Relaxed surfaces of Ti6MnRu5 (Immm)

Miller indices refer to the conventional cell with roughly a = 4.3 Å, b = 6.1 Å, c = 13.0 Å. A slab's termination, or an adsorbate's site, needn't be the most stable one. Unless it was free, the lattice is the bulk crystal's, which may come from another functional.

A (100) slab with H added as an adsorbate (HMn4Ru20Ti24), relaxed in r2SCAN with the first 24 atoms held:
49
Lattice="6.1 0 0 0 12.9355 0 0 0 21.1721" pbc="T T F"
Ti 1.494 0 6.137
Ti 4.606 0 6.137
Ti 1.548 4.375 6.128
Ti 4.552 4.375 6.128
Ti 1.548 8.561 6.128
Ti 4.552 8.561 6.128
Ru 0 2.152 6.215
Ru 3.05 2.191 6.206
Ru 0 6.468 6.209
Ru 3.05 10.744 6.206
Ru 0 10.783 6.215
Mn 3.05 6.468 6.294
Mn 0 0 8.216
Ru 3.05 0 8.236
Ti 1.511 2.143 8.218
Ti 4.589 2.143 8.218
Ti 1.511 10.793 8.218
Ti 4.589 10.793 8.218
Ru 0 4.323 8.269
Ru 3.05 4.324 8.28
Ti 1.558 6.468 8.276
Ti 4.542 6.468 8.276
Ru 0 8.612 8.269
Ru 3.05 8.611 8.28
Ru 0 2.144 10.402
Ru 3.05 2.148 10.413
Ru 0 6.474 10.43
Ru 0 10.792 10.394
Ru 3.05 10.79 10.397
Ti 1.494 12.933 10.398
Ti 4.606 12.933 10.398
Ti 1.54 4.328 10.459
Ti 4.56 4.328 10.459
Mn 3.05 6.474 10.46
Ti 1.539 8.612 10.45
Ti 4.561 8.612 10.45
Mn 0 12.931 12.39
Ru 3.05 12.915 12.447
Ru 0 4.317 12.455
Ru 3.05 4.308 12.457
Ti 1.557 6.479 12.534
Ti 4.543 6.479 12.534
Ru 3.05 8.62 12.456
Ru 0 8.658 12.462
Ti 1.501 10.84 12.546
Ti 4.599 10.84 12.546
Ti 1.501 2.088 12.561
Ti 4.599 2.088 12.561
H 0 1.223 13.568
